Relaxed point defects in In3AlAs4 (P-43m)

Each is one defect in a periodic cell, named by the atoms that it adds and removes. Nearby atoms may have rearranged, and its site needn't be the most stable one. Unless it was free, the lattice is the bulk crystal's, which may come from another functional.

S in place of one As atom (Al6As23In18S, charge -3), loosely relaxed in r2SCAN+rVV10:
48
Lattice="-5.9717 -5.9717 5.9717 -5.9717 5.9717 5.9717 -5.9717 0 -11.9433" pbc="T T T"
As -7.473 1.448 -7.415
As -10.339 -1.556 -7.239
Al -6.065 -0.043 -6.045
Al -11.901 -0.11 -5.945
In -8.927 3.039 -5.917
S -11.422 -4.01 -5.503
In -8.835 -3.605 -5.439
As -4.671 1.493 -4.673
As -7.427 -1.459 -4.537
As -10.522 1.453 -4.547
As -13.191 -1.571 -4.382
In -3.188 -0.02 -3.191
In -14.821 -0.035 -3.032
In -8.953 0.021 -2.991
In -11.913 3.037 -2.974
In -11.458 -3.533 -2.886
In -5.991 -2.962 -2.925
As -10.444 4.687 -1.539
As -16.474 -1.393 -1.435
As -10.487 -1.426 -1.423
As -4.527 -1.412 -1.405
As -13.329 1.435 -1.447
As -7.379 1.456 -1.444
Al -0.223 -0.002 -0.235
In -9.002 3.023 -0.085
In -8.888 -2.919 0.032
Al -11.947 -0.032 -0.006
Al -5.96 0.041 0.01
As -1.443 -1.375 1.438
As -10.531 1.473 1.419
As -4.522 1.484 1.405
As -7.418 4.513 1.419
As -7.334 -1.382 1.496
As -13.48 -1.273 1.538
In -15.103 0.65 2.877
In -11.981 -2.904 2.951
In -3.093 -0.01 3.037
In -8.966 0.051 2.989
In -5.961 2.984 3.015
In -5.914 -2.95 3.122
As -7.63 -4.584 4.287
As -10.478 -1.428 4.574
As -7.371 1.404 4.588
As -13.303 1.433 4.657
In -8.815 -2.954 5.995
Al -11.893 -0.001 6.032
In -8.934 2.981 6.01
As -10.49 1.441 7.47

S in place of one As atom (Al6As23In18S, charge -2, atomic moments summing to 0.5 μB), loosely relaxed in r2SCAN+rVV10:
48
Lattice="-5.9717 -5.9717 5.9717 -5.9717 5.9717 5.9717 -5.9717 0 -11.9433" pbc="T T T"
As -7.409 -1.403 -10.502
As -7.444 1.426 -7.407
As -10.362 -1.526 -7.266
Al -6.037 -0.058 -6.029
Al -11.906 -0.093 -5.932
In -8.917 3.042 -5.921
In -8.911 -3.392 -5.603
S -11.421 -4.018 -5.447
As -4.673 1.489 -4.639
As -7.402 -1.477 -4.504
As -10.514 1.451 -4.54
As -13.23 -1.537 -4.389
In -3.171 -0.022 -3.17
In -14.846 -0.019 -3.008
In -8.953 0.012 -2.993
In -11.902 3.042 -2.951
In -11.575 -3.374 -2.926
In -5.977 -3.014 -2.903
As -10.431 4.706 -1.543
As -16.473 -1.406 -1.432
As -10.456 -1.449 -1.408
As -4.525 -1.428 -1.412
As -13.326 1.421 -1.419
As -7.389 1.447 -1.443
Al -0.215 -0.029 -0.216
In -8.985 3.042 -0.082
In -8.872 -2.979 0.036
Al -11.94 -0.049 0.011
Al -5.962 0.022 0.004
As -10.512 1.467 1.406
As -4.526 1.468 1.41
As -7.407 4.516 1.431
As -7.343 -1.403 1.485
As -13.48 -1.267 1.535
In -15.113 0.651 2.812
In -11.987 -2.895 2.978
In -8.957 0.041 2.979
In -3.062 -0.01 3.014
In -5.965 2.973 3.016
In -5.926 -2.959 3.102
As -7.608 -4.592 4.315
As -10.466 -1.426 4.574
As -13.31 1.378 4.645
As -7.369 1.394 4.585
In -8.834 -2.966 5.993
Al -11.881 -0.012 6.041
In -8.934 2.971 6.001
As -10.486 1.444 7.471

S in place of one As atom (Al6As23In18S, atomic moments summing to 0.5 μB), loosely relaxed in r2SCAN+rVV10:
48
Lattice="-5.9717 -5.9717 5.9717 -5.9717 5.9717 5.9717 -5.9717 0 -11.9433" pbc="T T T"
As -7.385 -1.411 -10.526
In -8.95 -0.01 -8.943
As -7.361 1.445 -7.45
In -8.945 -2.996 -6.024
Al -6.015 0.007 -5.969
In -8.947 2.959 -6.017
S -10.442 -4.733 -4.712
As -10.514 1.423 -4.553
As -13.366 -1.454 -4.545
As -7.449 -1.445 -4.527
As -4.552 1.413 -4.535
In -11.797 -2.981 -3.037
In -5.966 -2.952 -2.966
In -8.993 -0.006 -2.959
In -2.976 -0.004 -2.978
In -11.954 2.977 -3.01
In -5.972 2.986 -2.99
As -13.382 1.408 -1.454
As -10.532 -1.375 -1.352
As -4.545 -1.404 -1.41
As -7.408 1.436 -1.441
As -10.554 4.554 -1.442
In -8.987 -2.978 0.013
Al -11.942 0.047 0.035
Al -5.986 0.013 0.002
In -8.959 3.001 -0.018
As -13.371 -1.445 1.394
As -7.413 -1.422 1.427
As -4.537 1.406 1.426
As -10.521 1.48 1.449
As -7.404 4.552 1.414
In -5.988 -2.988 2.969
In -14.903 -0.075 2.984
In -8.973 0.008 2.977
In -5.976 2.968 2.951
As -10.522 -1.427 4.539
As -7.405 1.431 4.529
As -13.412 1.451 4.517
As -4.539 4.512 4.504
As -7.377 -4.547 4.554
As -4.568 -1.443 4.555
Al -11.961 0.018 5.95
Al -5.929 5.927 5.925
In -8.961 -2.995 5.97
Al -6.001 0.003 5.982
In -8.946 2.997 5.958
As -10.521 1.45 7.381
In -8.969 -0.021 8.915

S in place of one As atom (Al12As47In36S, charge +1), relaxed in r2SCAN+rVV10:
96
Lattice="5.9717 11.9433 5.9717 5.9717 5.9717 -11.9433 -5.9717 11.9433 -5.9717" pbc="T T T"
Al 0.029 17.939 -17.884
As 1.414 16.497 -13.384
Al 0.001 11.936 -11.936
In -2.981 14.933 -11.945
In 2.994 14.938 -11.939
Al 0.01 17.914 -11.924
In 2.991 20.901 -11.92
As 4.546 10.508 -10.531
As 1.424 13.379 -10.513
As -1.432 16.492 -10.507
As 4.538 16.499 -10.507
As 1.427 19.349 -10.508
As 4.544 22.464 -10.504
In -0.001 8.962 -8.952
In 5.977 14.94 -8.953
In 5.972 20.898 -8.95
In 2.986 23.897 -8.952
In 5.967 26.857 -8.959
In 5.936 8.988 -8.927
In 2.999 11.956 -8.949
In 0.001 14.938 -8.941
In 2.985 17.924 -8.945
In 0 20.901 -8.946
As 4.559 7.38 -7.407
As 1.437 10.521 -7.404
As 7.43 10.51 -7.414
As -1.434 13.352 -7.385
As 4.562 13.375 -7.396
As 1.43 16.493 -7.388
As 7.408 16.499 -7.397
As 4.548 19.344 -7.389
As 1.433 22.462 -7.401
As 7.402 22.467 -7.403
As 4.55 25.316 -7.389
Al 0.006 5.964 -5.969
In 3.002 8.965 -5.972
Al 0.019 11.942 -5.962
Al 5.985 11.938 -5.975
In 2.997 14.93 -5.972
In -2.956 14.958 -6.006
In 8.978 14.951 -5.971
Al -0.004 17.909 -5.957
Al 5.971 17.909 -5.966
In 2.981 20.895 -5.97
In 8.943 20.896 -5.978
As -1.441 10.524 -4.557
S -4.551 13.365 -4.551
As 7.415 13.382 -4.556
As 1.432 7.406 -4.548
As 4.555 10.52 -4.542
As 1.436 13.377 -4.546
As -1.442 16.481 -4.512
As 4.542 16.49 -4.538
As 10.54 16.519 -4.527
As 1.416 19.354 -4.528
As 7.391 19.351 -4.546
As 4.538 22.457 -4.54
In -2.981 5.98 -2.98
In 2.994 5.984 -2.972
In 0.006 8.965 -2.978
In -2.952 11.915 -2.953
In 2.998 11.952 -2.986
In 0.025 14.929 -2.98
In 5.973 14.923 -2.99
In 2.991 17.926 -2.984
In 8.941 17.92 -2.989
In 0.001 20.924 -2.964
In 2.982 23.892 -3
As 1.413 4.535 -1.425
As -1.421 7.405 -1.422
As 4.548 7.403 -1.41
As 1.436 10.527 -1.433
As -1.424 13.391 -1.425
As 4.554 13.372 -1.424
As 1.439 16.493 -1.427
As 7.403 16.486 -1.433
As 4.555 19.345 -1.421
As -1.411 19.353 -1.412
As 1.444 22.492 -1.403
Al 0.009 5.98 0.009
In 2.99 8.968 0.005
Al 0.006 11.935 0.007
Al 5.976 11.938 0.001
In 2.993 14.926 0
Al 0.004 17.903 0.005
In 2.983 20.885 -0.005
As 1.428 7.415 1.426
As 4.546 10.527 1.437
As 1.432 13.378 1.431
As 7.398 13.379 1.419
As 4.54 16.494 1.432
As 1.426 19.342 1.426
In 2.991 6.01 2.992
In 2.999 11.95 3
In 5.966 14.923 2.973
As 4.572 13.381 4.572

S in place of one As atom (Al6As23In18S, charge -1), relaxed in HSE06:
48
Lattice="-5.9717 -5.9717 5.9717 -5.9717 5.9717 5.9717 -5.9717 0 -11.9433" pbc="T T T"
In -8.826 0.032 -8.916
As -7.147 1.594 -7.626
In -8.876 2.883 -6.078
Al -5.949 0.103 -6.041
In -9.397 -2.744 -5.46
S -10.558 -5.174 -4.635
As -7.349 -1.307 -4.57
As -10.508 1.44 -4.544
As -4.477 1.445 -4.541
In -11.457 -2.716 -3.376
In -5.995 -2.92 -3.021
In -8.925 0.039 -2.952
In -2.936 0.024 -2.953
In -14.909 0.054 -2.895
In -12.039 2.877 -2.907
As -4.546 -1.414 -1.442
As -7.374 1.474 -1.398
As -10.566 4.484 -1.407
As -10.526 -1.295 -1.345
As -13.61 1.596 -1.199
In -8.968 -2.933 -0.023
Al -5.955 0.009 0.002
Al -12.04 0.098 0.006
In -8.986 2.975 0.028
As -13.333 -1.512 1.382
As -7.383 -1.431 1.434
As -4.48 1.382 1.42
As -7.416 4.555 1.406
As -10.545 1.442 1.464
In -5.964 2.945 2.883
In -11.896 -2.998 2.985
In -5.95 -2.979 3.014
In -14.911 -0.233 2.987
In -8.963 -0.002 2.976
As -13.45 1.446 4.447
As -10.502 -1.425 4.55
As -4.533 -1.357 4.518
As -7.428 1.476 4.491
As -4.517 4.417 4.454
As -7.326 -4.577 4.614
Al -11.994 0.028 5.924
Al -6.006 0.052 5.929
Al -5.984 5.683 5.947
In -8.926 -2.978 5.997
In -9.039 2.933 5.959
As -7.432 -1.341 7.396
As -10.56 1.393 7.417
As -7.472 4.406 7.418

S in place of one As atom (Al6As23In18S, charge -3), relaxed in HSE06:
48
Lattice="-5.9717 -5.9717 5.9717 -5.9717 5.9717 5.9717 -5.9717 0 -11.9433" pbc="T T T"
As -7.481 1.439 -7.413
As -10.342 -1.553 -7.23
Al -11.913 -0.107 -5.952
Al -6.061 -0.041 -6.043
In -8.932 3.035 -5.918
S -11.408 -4.016 -5.488
In -8.823 -3.616 -5.44
As -4.66 1.488 -4.666
As -7.433 -1.456 -4.542
As -10.525 1.446 -4.548
As -13.186 -1.573 -4.383
In -3.174 -0.019 -3.177
In -14.823 -0.044 -3.037
In -8.952 0.022 -2.99
In -11.913 3.035 -2.977
In -11.454 -3.546 -2.871
In -5.997 -2.959 -2.933
As -13.329 1.424 -1.455
As -10.446 4.686 -1.543
As -10.493 -1.42 -1.432
As -4.534 -1.412 -1.408
As -7.381 1.465 -1.44
Al -0.213 0.003 -0.228
In -9.009 3.026 -0.081
In -8.901 -2.917 0.022
Al -11.947 -0.031 -0.002
Al -5.963 0.043 0.014
As -1.446 -1.379 1.435
As -10.53 1.471 1.426
As -4.514 1.485 1.403
As -7.418 4.516 1.413
As -7.344 -1.39 1.491
As -13.487 -1.274 1.53
In -11.988 -2.905 2.941
In -15.086 0.653 2.89
In -8.964 0.045 2.991
In -3.094 -0.021 3.037
In -5.96 2.987 3.005
In -5.911 -2.94 3.122
As -7.618 -4.572 4.3
As -10.486 -1.434 4.564
As -7.376 1.419 4.58
As -13.296 1.444 4.664
In -8.818 -2.943 5.995
Al -11.887 0.001 6.031
In -8.941 2.984 6.01
As -10.49 1.446 7.477
As -10.503 -1.398 10.502

S in place of one As atom (Al6As23In18S, charge -2, atomic moments summing to 0.5 μB), relaxed in HSE06:
48
Lattice="-5.9717 -5.9717 5.9717 -5.9717 5.9717 5.9717 -5.9717 0 -11.9433" pbc="T T T"
As -7.446 1.421 -7.404
As -10.371 -1.527 -7.264
Al -6.032 -0.059 -6.028
Al -11.913 -0.087 -5.937
In -8.919 3.041 -5.921
In -8.908 -3.389 -5.617
S -11.408 -4.025 -5.435
As -4.664 1.485 -4.638
As -7.408 -1.475 -4.507
As -10.513 1.449 -4.539
As -13.229 -1.541 -4.396
In -3.163 -0.02 -3.159
In -14.845 -0.029 -3.008
In -8.949 0.013 -2.99
In -11.902 3.04 -2.953
In -11.582 -3.373 -2.92
In -5.98 -3.011 -2.912
As -10.432 4.701 -1.546
As -16.474 -1.412 -1.435
As -10.46 -1.444 -1.415
As -4.53 -1.429 -1.415
As -13.325 1.413 -1.423
As -7.388 1.456 -1.442
Al -0.206 -0.024 -0.21
In -8.991 3.042 -0.08
In -8.882 -2.974 0.03
Al -11.938 -0.049 0.015
Al -5.963 0.025 0.007
As -1.439 -1.408 1.438
As -10.508 1.464 1.414
As -4.518 1.465 1.413
As -7.412 4.518 1.427
As -7.35 -1.407 1.482
As -13.482 -1.27 1.533
In -15.1 0.652 2.825
In -11.987 -2.896 2.969
In -8.955 0.035 2.984
In -3.058 -0.021 3.017
In -5.965 2.976 3.006
In -5.927 -2.958 3.099
As -7.6 -4.585 4.325
As -10.474 -1.429 4.569
As -7.373 1.406 4.58
As -13.304 1.39 4.651
In -8.839 -2.962 5.992
Al -11.88 -0.008 6.041
In -8.942 2.971 6.001
As -10.483 1.443 7.479

P in place of one Al atom (Al5As24In18P), relaxed in r2SCAN+rVV10:
48
Lattice="-5.9717 -5.9717 5.9717 -5.9717 5.9717 5.9717 -5.9717 0 -11.9433" pbc="T T T"
As -7.38 -1.409 -10.53
In -8.936 0.078 -8.928
As -10.446 -1.43 -7.376
As -7.39 1.518 -7.392
Al -6.006 0.005 -5.985
In -8.953 3.003 -5.874
In -8.999 -3.032 -5.831
As -10.638 -4.656 -4.654
As -4.58 1.453 -4.57
As -13.354 -1.429 -4.483
As -7.387 -1.425 -4.522
As -10.513 1.396 -4.537
In -11.802 -3.016 -3.024
In -8.927 0.002 -2.964
In -3.017 0.044 -3.02
In -14.906 0.071 -2.965
In -11.849 3.006 -2.977
As -10.489 -1.412 -1.414
As -4.524 -1.423 -1.429
As -7.393 1.449 -1.413
As -13.367 1.507 -1.418
As -10.477 4.6 -1.427
In -8.944 -2.985 0.008
Al -11.949 0.011 -0.018
Al -5.988 -0.037 -0.01
In -8.971 2.995 0.007
As -10.511 1.422 1.43
As -4.551 1.387 1.414
As -7.411 4.542 1.435
As -7.391 -1.457 1.471
As -13.377 -1.369 1.468
In -14.972 0.144 2.948
In -11.944 -2.966 2.986
In -5.875 -2.978 2.998
In -8.952 0.004 2.992
In -11.919 2.993 2.993
In -5.958 2.962 2.956
As -7.399 1.433 4.543
As -7.379 -4.553 4.556
As -10.476 -1.456 4.555
As -13.35 1.444 4.55
As -4.569 4.557 4.559
P -6.772 5.182 5.178
Al -11.96 -0.042 5.955
Al -5.988 -0.017 5.953
In -8.979 2.96 5.997
In -8.948 -2.987 6.06
As -10.537 1.385 7.392

P in place of one Al atom (Al5As24In18P, charge -2), loosely relaxed in r2SCAN+rVV10:
48
Lattice="-5.9717 -5.9717 5.9717 -5.9717 5.9717 5.9717 -5.9717 0 -11.9433" pbc="T T T"
In -8.813 0.003 -8.964
As -7.22 1.484 -7.49
As -10.431 -1.37 -7.371
As -10.445 4.273 -7.416
Al -11.942 0.017 -5.966
Al -5.941 0.013 -5.983
In -8.809 2.869 -5.93
In -9.211 -3.043 -5.641
As -11.015 -4.959 -5.025
As -13.356 -1.369 -4.464
As -7.386 -1.399 -4.549
As -10.48 1.414 -4.499
As -4.533 1.461 -4.529
As -13.389 4.226 -4.437
In -11.617 -3.033 -3.23
In -5.973 -2.944 -2.976
In -14.957 0.029 -2.873
In -8.916 -0.01 -2.941
In -2.901 0.135 -2.913
In -11.881 2.871 -2.797
As -10.549 -1.378 -1.412
As -4.472 -1.423 -1.443
As -7.368 1.478 -1.422
As -10.446 4.593 -1.437
As -13.481 1.487 -1.25
Al -5.912 0.023 -0.057
In -8.976 -2.949 -0.028
Al -11.993 0.006 0.031
In -8.946 3.017 0.02
As -7.396 -1.351 1.346
As -4.431 1.387 1.36
As -10.529 1.456 1.428
As -13.417 -1.386 1.486
As -7.406 4.559 1.477
In -15.169 0.203 2.756
In -5.934 2.882 2.889
In -11.937 -2.933 2.984
In -5.988 -2.813 2.986
In -8.962 0.01 2.96
As -10.563 -1.336 4.55
As -13.462 1.442 4.462
As -7.406 1.422 4.514
As -7.371 -4.326 4.551
P -6.365 5.277 5.605
In -8.945 -2.838 5.957
Al -12.044 0.041 5.963
In -9.039 2.861 5.996
As -10.625 1.397 7.476

P in place of one Al atom (Al5As24In18P, charge -1, atomic moments summing to 0.5 μB), loosely relaxed in r2SCAN+rVV10:
48
Lattice="-5.9717 -5.9717 5.9717 -5.9717 5.9717 5.9717 -5.9717 0 -11.9433" pbc="T T T"
In -8.898 0.039 -8.981
As -10.463 -1.397 -7.411
As -7.362 1.47 -7.41
As -10.509 4.434 -7.395
Al -5.98 -0.002 -5.979
In -9.041 -3.013 -5.857
In -8.923 2.943 -5.9
As -10.678 -4.646 -4.676
As -13.4 -1.399 -4.492
As -7.398 -1.429 -4.536
As -10.516 1.39 -4.524
As -4.555 1.434 -4.547
As -13.36 4.39 -4.475
In -11.846 -2.996 -3.048
In -5.952 -2.968 -2.983
In -8.936 -0.01 -2.965
In -2.935 0.083 -2.959
In -11.867 2.926 -2.889
As -10.521 -1.411 -1.42
As -4.498 -1.423 -1.446
As -13.41 1.451 -1.373
As -7.393 1.461 -1.441
As -10.47 4.581 -1.422
Al -5.957 -0.003 -0.058
In -8.97 -2.982 -0.005
Al -11.975 -0.01 0.005
In -8.952 2.999 0.014
As -7.413 -1.383 1.375
As -10.526 1.432 1.416
As -4.501 1.395 1.358
As -13.402 -1.393 1.47
As -7.4 4.539 1.451
In -15.008 0.146 2.922
In -5.936 2.921 2.931
In -11.939 -2.96 2.97
In -5.97 -2.886 2.953
In -8.966 0.003 2.968
As -7.348 -4.441 4.53
As -10.529 -1.4 4.539
As -7.4 1.411 4.516
As -13.381 1.452 4.529
P -6.654 5.173 5.34
In -8.943 -2.937 5.952
Al -11.99 -0.01 5.964
Al -5.992 -0.018 5.96
In -8.973 2.93 5.976
As -10.583 1.419 7.404
In -9.007 0.058 8.995

P in place of one Al atom (Al11As48In36P, charge +2), relaxed in r2SCAN+rVV10:
96
Lattice="5.9717 11.9433 5.9717 5.9717 5.9717 -11.9433 -5.9717 11.9433 -5.9717" pbc="T T T"
In 0.064 14.922 -14.918
As 1.431 16.493 -13.355
In 2.975 8.974 -11.885
Al 0.002 11.943 -11.934
In 2.997 14.924 -11.929
Al 0.003 17.913 -11.923
In 2.986 20.896 -11.938
As 4.535 10.545 -10.513
As 1.419 13.384 -10.516
As -1.435 16.493 -10.51
As 4.53 16.503 -10.507
As 1.423 19.351 -10.515
As 4.54 22.458 -10.512
In -2.975 12.027 -8.97
In 5.954 14.928 -8.968
In 0.013 14.953 -8.956
In 5.966 20.898 -8.952
In 2.988 23.897 -8.965
In 2.972 6.056 -8.946
In -0.015 8.977 -8.942
In 5.907 8.973 -8.947
In 2.978 11.974 -8.945
In 2.978 17.931 -8.947
As 4.55 7.405 -7.374
As 1.434 10.522 -7.407
As 7.412 10.497 -7.424
As -1.401 13.376 -7.395
As 4.552 13.379 -7.393
As 1.429 16.504 -7.386
As 7.378 16.499 -7.405
As 4.541 19.354 -7.388
As 7.41 22.45 -7.404
As 1.435 22.472 -7.41
As 4.551 25.33 -7.419
In 3.001 3.005 -5.988
Al 0.009 5.972 -5.969
In 2.988 8.982 -5.96
Al 0.02 11.941 -5.968
Al 5.987 11.941 -5.987
In -2.975 14.945 -6.038
In 2.989 14.934 -5.972
In 8.951 14.928 -6.039
Al -0.015 17.912 -5.957
Al 5.952 17.916 -5.967
In 2.972 20.903 -5.974
In -2.973 8.95 -5.909
As 1.429 7.412 -4.554
As -4.597 13.328 -4.598
As 1.43 13.379 -4.55
As 7.422 13.394 -4.558
As 10.566 16.552 -4.593
As -1.41 10.52 -4.54
As 4.558 10.533 -4.542
As -1.451 16.469 -4.532
As 4.533 16.499 -4.537
As 1.415 19.365 -4.523
As 7.369 19.361 -4.546
As 4.511 22.467 -4.531
In 0.06 3.002 -2.996
In -2.972 5.972 -2.972
In 2.999 6.002 -2.994
In 0.016 8.952 -2.975
In 5.972 8.963 -2.984
In -2.97 11.892 -2.97
In 2.997 11.959 -2.994
In 0.007 14.924 -2.986
In 5.971 14.931 -3
In 2.978 17.925 -2.983
In -0.066 20.899 -2.993
As 7.413 16.496 -1.462
As 1.431 4.573 -1.437
As -1.423 7.407 -1.425
As 4.551 7.408 -1.421
As 1.437 10.532 -1.442
As -1.433 13.379 -1.434
As 4.557 13.382 -1.431
As 1.432 16.487 -1.432
As -1.423 19.322 -1.425
As 4.527 19.358 -1.423
As 1.38 22.523 -1.379
P 0.001 0.003 0.002
Al 0.001 5.985 0.002
In 2.976 8.957 -0.019
Al 0.001 11.929 0.001
Al 5.976 11.945 -0.018
In 2.992 14.927 -0.007
Al 0.002 17.89 0.003
As 1.423 7.415 1.422
As 4.539 10.527 1.407
As 1.433 13.387 1.431
As 7.399 13.389 1.396
As 4.541 16.477 1.438
As 1.427 19.326 1.426
In 2.973 5.976 2.973
In 2.968 11.896 2.969
As 4.594 13.328 4.594

P in place of one Al atom (Al11As48In36P, charge +1, atomic moments summing to 0.5 μB), relaxed in r2SCAN+rVV10:
96
Lattice="5.9717 11.9433 5.9717 5.9717 5.9717 -11.9433 -5.9717 11.9433 -5.9717" pbc="T T T"
As 1.408 19.342 -16.501
In 0.026 14.912 -14.915
In 2.993 17.884 -14.92
As 1.428 16.483 -13.365
In 2.975 8.964 -11.908
Al 5.971 11.94 -11.941
In 2.991 14.92 -11.936
Al 0 17.902 -11.93
Al 5.971 17.899 -11.941
In 2.985 20.892 -11.941
Al 5.973 23.865 -11.94
P 5.973 29.838 -11.937
As 4.535 10.527 -10.51
As 1.421 13.372 -10.52
As -1.436 16.483 -10.51
As 4.533 16.49 -10.51
As 1.421 19.342 -10.518
As 4.538 22.454 -10.512
In -0.01 8.963 -8.952
In 8.95 11.945 -8.963
In -2.97 11.983 -8.976
In 0.006 14.932 -8.957
In 5.96 14.922 -8.963
In 2.98 17.92 -8.953
In 8.946 17.885 -8.967
In 5.967 20.893 -8.954
In 2.985 23.889 -8.96
In 2.964 6.013 -8.938
In 5.931 8.967 -8.941
In 2.979 11.958 -8.95
As 4.546 7.394 -7.381
As 1.431 10.512 -7.406
As 7.406 10.508 -7.409
As -1.412 13.365 -7.396
As 4.549 13.368 -7.393
As 1.43 16.488 -7.399
As 7.389 16.486 -7.404
As 4.544 19.341 -7.393
As 10.532 19.333 -7.381
As 1.43 22.459 -7.408
As 7.406 22.45 -7.406
As 4.544 25.311 -7.4
In 2.99 2.99 -5.981
In 2.984 8.961 -5.963
Al 0.009 11.93 -5.969
Al 5.975 11.932 -5.973
In -2.974 14.936 -6.009
In 2.985 14.924 -5.973
In 8.946 14.915 -6.003
Al -0.005 17.902 -5.967
Al 5.961 17.905 -5.969
In 2.979 20.896 -5.977
Al 5.974 23.876 -5.97
In -2.973 8.94 -5.948
As 1.422 7.401 -4.55
As -1.425 10.511 -4.543
As 4.544 10.517 -4.539
As 1.424 13.37 -4.55
As 7.4 13.374 -4.549
As -1.44 16.478 -4.536
As 4.534 16.487 -4.541
As 10.507 16.501 -4.539
As 1.423 19.344 -4.545
As 7.379 19.346 -4.547
As 4.529 22.456 -4.545
In 0.035 2.99 -2.994
In -2.981 5.969 -2.98
In 2.991 5.986 -2.99
In 0.005 8.949 -2.979
In 5.969 8.952 -2.984
In 2.988 11.949 -2.989
In 0.002 14.921 -2.985
In 5.966 14.924 -2.992
In 2.981 17.917 -2.985
In -0.031 20.884 -2.999
As 1.43 4.555 -1.434
As -1.426 7.396 -1.424
As 4.549 7.397 -1.421
As 1.43 10.519 -1.437
As -1.429 13.369 -1.429
As 4.55 13.369 -1.427
As 1.43 16.483 -1.432
As 7.397 16.484 -1.441
As -1.423 19.329 -1.423
As 4.545 19.338 -1.428
As 1.431 22.468 -1.438
In 2.979 8.95 -0.011
Al 5.972 11.933 -0.009
In 2.988 14.922 -0.004
Al 5.972 17.904 0.005
As 1.421 7.402 1.422
As 4.538 10.514 1.419
As 1.426 13.375 1.426
As 7.396 13.373 1.409
As 4.538 16.476 1.437
As 1.424 19.334 1.424

P in place of one Al atom (Al5As24In18P, charge +2), relaxed in HSE06:
48
Lattice="-5.9717 -5.9717 5.9717 -5.9717 5.9717 5.9717 -5.9717 0 -11.9433" pbc="T T T"
In -8.961 0.08 -8.943
As -7.418 1.461 -7.373
In -8.946 -2.988 -6.033
Al -5.988 -0.001 -5.939
In -8.961 3.004 -5.898
As -10.567 -4.594 -4.599
As -7.429 -1.457 -4.538
As -10.506 1.416 -4.535
As -4.534 1.428 -4.516
In -11.996 -2.979 -2.979
In -3.005 -0.061 -2.99
In -8.945 -0.013 -2.972
In -11.865 3.01 -2.998
In -5.969 2.973 -2.972
As -10.5 -1.464 -1.452
As -13.347 1.458 -1.469
As -16.541 -1.352 -1.372
As -4.577 -1.42 -1.425
As -7.408 1.427 -1.423
As -10.517 4.562 -1.41
In -8.96 -3.013 -0.002
Al -11.918 0 -0.031
Al -6 -0.001 0.031
In -8.958 2.979 -0.002
As -13.342 -1.422 1.423
As -1.375 -1.351 1.368
As -10.506 1.427 1.421
As -7.4 4.562 1.41
As -7.418 -1.468 1.452
As -4.568 1.457 1.465
In -5.919 -2.981 2.976
In -14.912 -0.062 2.989
In -8.97 -0.014 2.97
In -11.947 2.973 2.968
In -6.049 3.01 2.993
As -10.491 -1.453 4.536
As -4.528 -1.419 4.527
As -13.383 1.43 4.513
As -7.41 1.416 4.532
As -7.35 -4.594 4.598
Al -11.932 0.001 5.939
In -8.957 3.004 5.891
P -5.975 -5.956 5.973
In -8.974 -2.986 6.028
Al -5.973 0.013 5.971
As -7.418 -1.421 7.413
As -10.496 1.461 7.371
In -8.955 0.078 8.941

P in place of one Al atom (Al5As24In18P), relaxed in HSE06:
48
Lattice="-5.9717 -5.9717 5.9717 -5.9717 5.9717 5.9717 -5.9717 0 -11.9433" pbc="T T T"
In -8.938 0.074 -8.93
As -10.441 -1.437 -7.37
As -7.385 1.52 -7.405
Al -5.994 0.018 -5.99
In -8.951 3.001 -5.883
In -9.003 -3.035 -5.814
As -10.648 -4.663 -4.664
As -4.566 1.458 -4.569
As -13.347 -1.438 -4.477
As -7.381 -1.416 -4.536
As -10.511 1.401 -4.535
In -11.785 -3.021 -3.028
In -5.962 -2.976 -2.977
In -8.931 -0.007 -2.968
In -3.017 0.033 -3.02
In -14.901 0.066 -2.961
In -11.857 3.005 -2.976
As -10.499 -1.405 -1.407
As -4.523 -1.428 -1.43
As -7.398 1.448 -1.419
As -13.375 1.512 -1.409
As -10.476 4.603 -1.44
In -8.943 -2.982 -0.002
Al -11.953 0.02 -0.005
Al -5.986 -0.034 -0.013
In -8.975 2.997 0.002
As -1.414 -1.412 1.407
As -10.511 1.432 1.442
As -4.548 1.392 1.413
As -7.41 4.537 1.436
As -7.391 -1.458 1.469
As -13.39 -1.367 1.472
In -14.981 0.16 2.94
In -11.947 -2.967 2.981
In -5.879 -2.977 3.004
In -8.952 -0.001 2.994
In -5.961 2.962 2.958
As -7.398 1.433 4.543
As -7.381 -4.564 4.553
As -10.479 -1.46 4.555
As -13.349 1.434 4.554
As -4.575 4.555 4.557
P -6.767 5.185 5.184
Al -11.952 -0.038 5.966
Al -5.984 -0.019 5.957
In -8.978 2.958 5.992
In -8.941 -2.987 6.057
As -10.528 1.391 7.405

P in place of one Al atom (Al5As24In18P, charge -2), relaxed in HSE06:
48
Lattice="-5.9717 -5.9717 5.9717 -5.9717 5.9717 5.9717 -5.9717 0 -11.9433" pbc="T T T"
In -8.837 -0.027 -9.04
As -7.305 1.431 -7.462
As -10.446 -1.374 -7.422
As -10.516 4.281 -7.393
Al -5.927 0.021 -5.987
In -8.864 2.881 -5.943
In -9.042 -2.972 -5.822
As -10.699 -4.631 -4.721
As -13.406 -1.376 -4.474
As -7.359 -1.393 -4.543
As -10.491 1.389 -4.513
As -4.513 1.422 -4.521
As -13.37 4.243 -4.5
In -11.803 -2.973 -3.069
In -5.958 -2.958 -2.972
In -8.929 -0.019 -2.96
In -15.018 -0.01 -2.866
In -2.867 0.092 -2.877
In -11.889 2.885 -2.86
As -7.385 1.476 -1.453
As -10.536 -1.38 -1.397
As -4.479 -1.437 -1.438
As -10.459 4.573 -1.444
As -13.437 1.44 -1.329
Al -5.929 0.025 -0.084
In -8.983 -2.959 0.004
Al -11.984 0.007 0.04
In -8.955 3.002 0.012
As -7.403 -1.335 1.331
As -4.461 1.388 1.336
As -10.525 1.443 1.436
As -13.416 -1.404 1.466
As -7.415 4.533 1.471
In -6.013 -2.828 2.95
In -15.031 0.173 2.888
In -5.946 2.871 2.902
In -11.931 -2.955 2.956
In -8.964 -0.012 2.973
As -7.399 -4.289 4.519
As -10.595 -1.341 4.54
As -7.411 1.4 4.52
As -13.411 1.466 4.531
P -6.428 5.3 5.552
In -8.981 -2.851 5.927
Al -12.034 0.023 5.995
Al -5.98 -0.013 5.971
In -9.028 2.855 5.996
As -10.622 1.39 7.474
